Relaxed surfaces of PdZn15Te15 (Pmm2)

Miller indices refer to the conventional cell with roughly a = 13.0 Å, b = 21.8 Å, c = 6.1 Å. A slab's termination, or an adsorbate's site, needn't be the most stable one. Unless it was free, the lattice is the bulk crystal's, which may come from another functional.

A (100) slab (2 Pd, 30 Te and 30 Zn atoms), relaxed in r2SCAN with the first 22 atoms held:
62
Lattice="6.146 0 0 0 21.7361 0 0 0 25.1776" pbc="T T F"
Te 6.116 0 11.279
Zn 4.594 2.252 11.424
Te 0 4.42 11.442
Te 0 17.316 11.442
Zn 4.594 19.484 11.424
Zn 4.607 6.57 11.465
Te 0.009 8.716 11.473
Zn 4.613 10.868 11.473
Te 0.009 13.02 11.473
Zn 4.607 15.167 11.465
Zn 1.564 0 13.639
Pd 5.555 1.422 13.639
Te 2.964 2.217 13.639
Zn 1.481 4.428 13.639
Te 3.08 6.549 13.639
Zn 1.544 8.708 13.639
Te 3.081 10.868 13.639
Zn 1.544 13.028 13.639
Te 3.08 15.187 13.639
Zn 1.481 17.308 13.639
Te 2.964 19.519 13.639
Pd 5.555 20.314 13.639
Te 0.113 0 6.955
Te 0.117 4.37 6.967
Te 0.114 8.705 6.984
Te 0.114 13.031 6.984
Te 0.117 17.366 6.967
Zn 5.076 2.187 7.691
Zn 5.047 6.536 7.693
Zn 5.04 10.868 7.702
Zn 5.047 15.2 7.693
Zn 5.076 19.549 7.691
Zn 1.601 0 9.131
Zn 1.486 4.392 9.215
Zn 1.482 8.708 9.234
Zn 1.482 13.028 9.234
Zn 1.486 17.344 9.215
Te 3.043 2.219 9.301
Te 3.041 6.549 9.328
Te 3.039 10.868 9.341
Te 3.041 15.187 9.328
Te 3.043 19.517 9.301
Te 6.115 4.433 15.8
Te 6.114 8.718 15.769
Te 6.114 13.018 15.769
Te 6.115 17.303 15.8
Zn 4.571 2.258 15.884
Zn 4.546 6.575 15.886
Zn 4.554 10.868 15.875
Zn 4.546 15.161 15.886
Zn 4.571 19.478 15.884
Te 6.102 0 16.01
Zn 2.144 0 17.385
Zn 1.983 4.384 17.421
Zn 1.963 8.708 17.415
Zn 1.963 13.028 17.415
Zn 1.983 17.352 17.421
Te 3.225 2.228 18.129
Te 3.19 6.556 18.141
Te 3.187 10.868 18.126
Te 3.19 15.18 18.141
Te 3.225 19.508 18.129

A (010) slab (2 Pd, 30 Te and 30 Zn atoms), relaxed in r2SCAN with the first 36 atoms held:
62
Lattice="6.146 0 0 0 12.9979 0 0 0 33.8828" pbc="T T F"
Te 2.964 0 11.609
Zn 4.594 2.215 11.644
Te 3.087 4.362 11.615
Zn 4.666 6.499 11.589
Te 3.087 8.636 11.615
Zn 4.594 10.783 11.644
Zn 1.481 0 13.82
Te 0 2.197 13.812
Zn 1.548 4.344 13.787
Te 0.011 6.499 13.777
Zn 1.548 8.653 13.787
Te 0 10.801 13.812
Te 3.08 0 15.941
Te 3.081 4.34 15.948
Zn 4.618 6.499 15.942
Te 3.081 8.658 15.948
Zn 4.607 2.174 15.961
Zn 4.607 10.824 15.961
Zn 1.544 0 18.1
Te 0.009 2.166 18.108
Zn 1.537 4.334 18.103
Te 0.006 6.499 18.103
Zn 1.537 8.664 18.103
Te 0.009 10.832 18.108
Te 3.081 0 20.26
Zn 4.613 2.166 20.26
Te 3.079 4.332 20.26
Zn 4.608 6.499 20.26
Te 3.079 8.666 20.26
Zn 4.613 10.832 20.26
Zn 1.544 0 22.419
Te 0.009 2.166 22.411
Zn 1.537 4.334 22.416
Te 0.006 6.499 22.417
Zn 1.537 8.664 22.416
Te 0.009 10.832 22.411
Te 2.754 0 6.97
Te 2.948 4.396 7.028
Te 2.948 8.602 7.028
Zn 4.121 2.221 7.664
Zn 4.121 10.776 7.664
Zn 4.249 6.499 7.775
Pd 5.151 0 8.133
Zn 1.554 0 9.301
Zn 1.704 4.388 9.339
Zn 1.704 8.61 9.339
Te 0.005 2.323 9.412
Te 0.005 10.675 9.412
Te 0.072 6.499 9.45
Pd 5.656 0 10.921
Te 3.12 0 24.548
Te 3.118 4.332 24.545
Te 3.118 8.666 24.545
Zn 4.67 2.167 24.642
Zn 4.665 6.499 24.647
Zn 4.67 10.831 24.642
Zn 1.113 0 26.18
Zn 1.112 4.333 26.179
Zn 1.112 8.665 26.179
Te 6.043 2.167 26.891
Te 6.043 6.499 26.893
Te 6.043 10.831 26.891

A (121) slab (6 Pd, 90 Te and 90 Zn atoms), relaxed in r2SCAN with the first 78 atoms held:
186
Lattice="14.3777 0 0 5.2545 24.412 0 0 0 28.8979" pbc="T T F"
Te 3.243 11.651 11.426
Zn 4.548 6.749 11.509
Te 13.061 23.917 11.453
Zn 14.417 19.037 11.559
Te 3.891 4.194 11.769
Zn 15.016 11.428 11.838
Te 13.897 16.378 11.813
Zn 10.443 23.73 11.864
Te 14.357 8.875 12.087
Te 9.764 21.188 12.115
Zn 1.278 3.987 12.175
Zn 11.082 16.181 12.198
Te 10.484 13.631 12.316
Te 0.618 1.431 12.436
Zn 11.747 8.656 12.485
Zn 7.161 20.946 12.533
Zn 12.385 1.222 12.845
Te 11.077 6.109 12.75
Zn 7.784 13.36 12.769
Te 6.487 18.382 12.776
Te 7.137 10.787 13.038
Te 16.984 23.078 13.108
Zn 8.463 5.906 13.165
Zn 18.259 18.125 13.221
Te 7.806 3.351 13.419
Te 17.612 15.546 13.439
Zn 4.534 10.59 13.478
Zn 14.374 22.884 13.518
Te 3.882 8.035 13.73
Zn 5.194 3.142 13.828
Te 13.737 20.333 13.788
Zn 15.017 15.285 13.95
Te 4.534 0.591 14.09
Zn 15.652 7.827 14.149
Te 14.374 12.726 14.073
Zn 11.117 20.158 14.147
Te 10.484 17.579 14.334
Te 14.996 5.272 14.399
Zn 1.921 0.38 14.492
Zn 11.789 12.498 14.456
Te 11.109 9.932 14.711
Zn 12.385 5.063 14.808
Pd 9.376 13.272 14.764
Zn 7.784 17.37 14.819
Te 6.51 22.238 14.752
Te 7.003 14.767 14.964
Te 11.723 2.508 15.067
Zn 8.49 9.743 15.063
Zn 18.279 22.021 15.165
Te 7.807 7.197 15.385
Te 17.621 19.46 15.418
Zn 9.109 2.299 15.477
Zn 4.437 14.468 15.549
Te 3.86 11.894 15.699
Te 13.705 24.16 15.739
Zn 5.189 6.973 15.777
Zn 15.016 19.256 15.84
Te 4.534 4.423 16.049
Pd 9.376 15.804 16.058
Te 14.374 16.684 16.096
Zn 11.091 23.943 16.146
Zn 15.631 11.684 16.169
Te 14.994 9.122 16.373
Te 10.434 21.388 16.4
Zn 1.921 4.22 16.456
Zn 11.789 16.508 16.506
Te 1.264 1.665 16.716
Zn 12.389 8.899 16.786
Te 11.269 13.849 16.76
Zn 7.816 21.201 16.811
Te 11.73 6.346 17.034
Zn 13.029 1.457 17.122
Zn 8.455 13.652 17.146
Te 7.137 18.658 17.063
Te 7.856 11.101 17.263
Zn 9.119 6.127 17.432
Te 17.623 23.314 17.383
Zn 4.534 18.417 17.48
Te 2.616 11.435 6.917
Te 12.708 16.024 6.898
Te 12.445 23.702 6.936
Te 3.293 3.666 7.323
Te 13.734 8.427 7.655
Te 9.183 20.786 7.682
Te 9.741 13.075 7.891
Te 14.41 1.017 8.003
Zn 14.853 10.741 7.983
Zn 10.292 23.115 8.053
Zn 3.328 5.935 8.222
Zn 10.522 15.474 8.221
Te 10.479 5.761 8.338
Zn 12.908 18.057 8.333
Te 5.906 18.042 8.355
Zn 0.972 3.334 8.466
Te 6.522 10.449 8.604
Te 16.381 22.76 8.648
Zn 11.45 8.107 8.787
Zn 6.912 20.379 8.813
Zn 3.956 10.804 8.947
Te 17.3 15.176 8.87
Te 7.236 3.01 8.958
Zn 7.474 12.778 9.042
Zn 13.809 23.194 8.977
Zn 12.111 0.662 9.096
Zn 8.184 5.333 9.428
Zn 14.868 14.771 9.414
Zn 17.992 17.591 9.444
Zn 4.694 2.879 9.546
Te 13.226 20.279 9.472
Te 3.25 7.99 9.561
Pd 12.706 15.805 9.564
Te 13.735 12.389 9.743
Te 3.903 0.342 9.816
Zn 14.978 7.629 9.808
Zn 10.421 19.974 9.794
Zn 11.082 12.295 10.016
Te 9.622 17.153 10.027
Te 14.348 5.038 10.15
Zn 1.288 0.142 10.156
Zn 11.692 4.815 10.458
Te 10.394 9.75 10.49
Zn 7.015 17.054 10.516
Te 5.833 22.014 10.518
Zn 7.716 9.564 10.731
Te 11.041 2.274 10.831
Te 6.479 14.443 10.787
Pd 11.937 18.262 10.804
Zn 17.543 21.846 10.789
Zn 8.355 2.067 11.122
Te 7.151 6.991 11.139
Zn 3.835 14.217 11.147
Te 17.003 19.245 11.179
Te 8.417 3.594 17.721
Zn 5.117 10.893 17.735
Te 3.892 15.792 17.808
Zn 15.026 23.216 17.861
Te 4.449 8.278 17.968
Te 14.329 20.593 18.035
Zn 5.783 3.406 18.168
Zn 15.638 15.616 18.202
Te 5.118 0.845 18.333
Te 14.951 13.028 18.339
Zn 1.849 8.104 18.49
Zn 11.714 20.428 18.534
Te 1.234 5.519 18.666
Te 11.11 17.836 18.733
Zn 2.503 0.648 18.861
Te 11.652 10.2 19.012
Zn 12.358 12.777 18.961
Te 7.089 22.478 19.011
Zn 13.009 5.274 19.102
Zn 8.485 17.65 19.11
Zn 9.859 2.09 19.255
Te 7.887 15.09 19.29
Te 12.386 2.715 19.404
Te 8.275 7.578 19.548
Zn 5.235 14.322 19.519
Zn 5.719 6.758 19.576
Zn 9.002 10.283 19.575
Pd 6.566 11.156 19.625
Zn 15.517 18.98 19.621
Te 18.065 19.821 19.605
Zn 18.789 22.512 19.621
Zn 11.924 23.873 19.842
Zn 16.441 11.626 19.896
Zn 2.714 4.05 20.189
Zn 12.537 16.284 20.221
Te 14.437 24.255 20.225
Te 5.246 4.488 20.546
Zn 13.28 8.841 20.478
Zn 8.731 21.175 20.498
Te 15.073 16.7 20.576
Zn 10.279 6.837 20.772
Te 15.77 9.284 20.8
Te 4.41 12.168 20.77
Zn 5.739 19.192 20.821
Te 11.224 21.601 20.85
Zn 13.904 1.159 20.97
Pd 6.978 13.481 21.113
Zn 9.432 13.53 21.064
Te 2.024 1.803 21.177
Te 11.924 14.009 21.24
Te 12.598 6.5 21.486
Te 8.061 18.833 21.509
Te 8.411 11.263 21.911
Te 18.288 23.43 21.912
